Relaxed structures: P63/m Nb3Se4(10-10) on Pn-3m SiC2N4(100)

4 cells of Nb3Se4(10-10) on 3 of SiC2N4(100), with [0001] along [010]; the film is strained by −1.0% and −4.3% in the plane and +2.4% along its normal. The learned potential PET-MAD placed the film on the substrate, for up to three pairs of terminations. DFT then relaxed up to 6 Å on each side of the interface, with the rest of the substrate held and the rest of the film rigid, and the same atoms of each slab alone.

The strained slab of P63/m Nb3Se4(10-10) alone (48 Nb and 64 Se atoms), relaxed in r2SCAN+rVV10:
112
Lattice="6.6394 0 0 0 19.9182 0 0 0 30.24" pbc="T T F"
Nb 2.338 1.825 7.036
Nb 5.658 1.825 7.036
Nb 2.338 11.784 7.036
Nb 5.658 11.784 7.036
Se 2.34 9.285 7.17
Se 5.659 9.285 7.17
Se 2.34 19.244 7.17
Se 5.659 19.244 7.17
Se 0.678 3.202 8.406
Se 3.998 3.202 8.406
Se 0.678 13.162 8.406
Se 3.998 13.162 8.406
Nb 0.679 0.57 8.727
Nb 3.999 0.57 8.727
Nb 0.679 10.529 8.727
Nb 3.999 10.529 8.727
Se 0.679 8.248 10.361
Se 3.998 8.248 10.361
Se 0.679 18.207 10.361
Se 3.998 18.207 10.361
Se 2.339 1.225 10.807
Se 5.659 1.225 10.807
Se 2.339 11.184 10.807
Se 5.659 11.184 10.807
Se 2.339 5.164 10.936
Se 5.658 5.164 10.936
Se 2.339 15.123 10.936
Se 5.658 15.123 10.936
Nb 0.679 3.244 11.284
Nb 3.999 3.244 11.284
Nb 0.679 13.203 11.284
Nb 3.999 13.203 11.284
Nb 2.339 7.576 12.216
Nb 5.658 7.576 12.216
Nb 2.339 17.535 12.216
Nb 5.658 17.535 12.216
Nb 0.678 9.832 12.428
Nb 3.998 9.832 12.428
Nb 0.678 19.791 12.428
Nb 3.998 19.791 12.428
Nb 2.338 4.203 13.367
Nb 5.658 4.203 13.367
Nb 2.338 14.162 13.367
Nb 5.658 14.162 13.367
Se 0.679 2.303 13.72
Se 3.998 2.303 13.72
Se 0.679 12.262 13.72
Se 3.998 12.262 13.72
Se 0.679 6.237 13.816
Se 3.999 6.237 13.816
Se 0.679 16.196 13.816
Se 3.999 16.196 13.816
Se 2.339 9.188 14.285
Se 5.658 9.188 14.285
Se 2.339 19.147 14.285
Se 5.658 19.147 14.285
Nb 2.338 6.876 15.833
Nb 5.658 6.876 15.833
Nb 2.338 16.835 15.833
Nb 5.658 16.835 15.833
Se 2.338 4.303 16.223
Se 5.658 4.303 16.223
Se 2.338 14.262 16.223
Se 5.658 14.262 16.223
Se 0.678 8.151 17.325
Se 3.998 8.151 17.325
Se 0.678 18.11 17.325
Se 3.998 18.11 17.325
Nb 0.679 5.577 17.716
Nb 3.998 5.577 17.716
Nb 0.679 15.536 17.716
Nb 3.998 15.536 17.716
Se 0.681 3.33 19.361
Se 4.001 3.33 19.361
Se 0.681 13.29 19.361
Se 4.001 13.29 19.361
Se 2.341 0.33 19.67
Se 5.66 0.33 19.67
Se 2.341 6.304 19.712
Se 5.661 6.304 19.712
Se 2.341 10.289 19.67
Se 5.66 10.289 19.67
Se 2.341 16.263 19.712
Se 5.661 16.263 19.712
Nb 0.68 8.349 20.066
Nb 4 8.349 20.066
Nb 0.68 18.308 20.066
Nb 4 18.308 20.066
Nb 2.34 2.693 21.223
Nb 5.66 2.693 21.223
Nb 2.34 12.652 21.223
Nb 5.66 12.652 21.223
Nb 0.68 5.01 21.345
Nb 4 5.01 21.345
Nb 0.68 14.969 21.345
Nb 4 14.969 21.345
Nb 2.338 9.418 22.062
Nb 5.658 9.418 22.062
Nb 2.338 19.377 22.062
Nb 5.658 19.377 22.062
Se 0.68 7.546 22.609
Se 4 7.546 22.609
Se 0.68 17.505 22.609
Se 4 17.505 22.609
Se 0.683 1.328 22.891
Se 4.002 1.328 22.891
Se 0.683 11.287 22.891
Se 4.002 11.287 22.891
Se 2.34 4.386 23.178
Se 5.66 4.386 23.178
Se 2.34 14.345 23.178
Se 5.66 14.345 23.178
